Relaxed structures: P6/mmm TaB2(0001) on P4/mmm CoPt(101)

3 cells of TaB2(0001) on 2 of CoPt(101), with [01-10] along [1-1-1]; the film is strained by +0.1% and −1.1% in the plane and +0.6% along its normal. The learned potential PET-MAD placed the film on the substrate, for up to three pairs of terminations. DFT then relaxed up to 6 Å on each side of the interface, with the rest of the substrate held and the rest of the film rigid, and the same atoms of each slab alone.

The interface (24 B, 12 Co, 12 Pt and 12 Ta atoms), relaxed in r2SCAN+rVV10:
60
Lattice="2.6719 4.573 0 -2.6719 4.573 0 0 0 38.4" pbc="T T F"
Co 0 1.34 6.928
Pt -1.336 3.627 6.928
Pt 1.336 3.627 6.928
Co 0 5.913 6.928
Co 0 2.901 9.097
Pt -1.336 5.188 9.097
Pt 1.336 5.188 9.097
Co 0 7.474 9.097
Co 0 4.463 11.265
Pt -1.336 6.749 11.265
Pt 1.336 6.749 11.265
Co 0 9.036 11.265
Co 0.004 1.449 13.386
Pt -1.331 3.739 13.433
Pt 1.337 3.741 13.434
Co -0.001 6.032 13.415
Co 0 3.037 15.593
Pt -1.344 5.349 15.567
Pt 1.35 5.365 15.559
Co -0.01 7.611 15.598
Co 0.03 4.515 17.525
Co -0.008 9.092 17.802
Pt -1.36 6.809 17.869
Pt 1.34 6.842 17.865
Ta -0.055 4.362 19.967
Ta -0.045 1.328 20.06
Ta -0.042 7.471 20.066
B -0.933 2.869 21.615
B 0.84 2.869 21.612
B -1.818 4.392 21.626
B 1.725 4.391 21.62
B -0.932 5.911 21.599
B 0.84 5.911 21.598
Ta -0.046 1.344 23.272
Ta -0.045 4.394 23.3
Ta -0.046 7.438 23.271
B -0.936 2.868 24.933
B 0.845 2.868 24.933
B -1.827 4.393 24.933
B 1.736 4.393 24.933
B -0.936 5.917 24.933
B 0.845 5.917 24.933
Ta -0.046 1.344 26.597
Ta -0.046 4.393 26.597
Ta -0.046 7.441 26.597
B -0.937 2.868 28.245
B 0.844 2.868 28.245
B -1.827 4.392 28.245
B 1.735 4.392 28.245
B -0.937 5.917 28.245
B 0.844 5.916 28.245
Ta -0.046 1.341 29.889
Ta -0.046 4.39 29.889
Ta -0.046 7.438 29.889
B -0.936 2.867 31.526
B 0.847 2.865 31.526
B -1.825 4.389 31.526
B 1.736 4.391 31.526
B -0.936 5.915 31.526
B 0.847 5.914 31.526

The strained slab of P6/mmm TaB2(0001) alone (24 B and 12 Ta atoms), relaxed in r2SCAN+rVV10:
36
Lattice="2.6719 4.573 0 -2.6719 4.573 0 0 0 25.6" pbc="T T F"
Ta -0.042 1.354 7.105
Ta -0.042 4.403 7.105
Ta -0.042 7.452 7.105
B -0.933 2.879 8.619
B 0.849 2.879 8.619
B -1.823 4.403 8.619
B 1.739 4.403 8.619
B -0.933 5.927 8.619
B 0.849 5.927 8.619
Ta -0.042 1.354 10.287
Ta -0.042 4.403 10.287
Ta -0.042 7.452 10.287
B -0.932 2.879 11.946
B 0.849 2.879 11.946
B -1.823 4.403 11.946
B 1.739 4.403 11.946
B -0.933 5.927 11.946
B 0.849 5.927 11.946
Ta -0.042 1.354 13.611
Ta -0.042 4.403 13.611
Ta -0.042 7.452 13.611
B -0.933 2.878 15.258
B 0.848 2.878 15.258
B -1.824 4.402 15.258
B 1.739 4.403 15.258
B -0.933 5.927 15.258
B 0.848 5.927 15.258
Ta -0.042 1.351 16.902
Ta -0.042 4.4 16.902
Ta -0.042 7.449 16.902
B -0.932 2.877 18.539
B 0.851 2.876 18.539
B -1.821 4.4 18.539
B 1.74 4.401 18.539
B -0.932 5.926 18.539
B 0.851 5.924 18.539
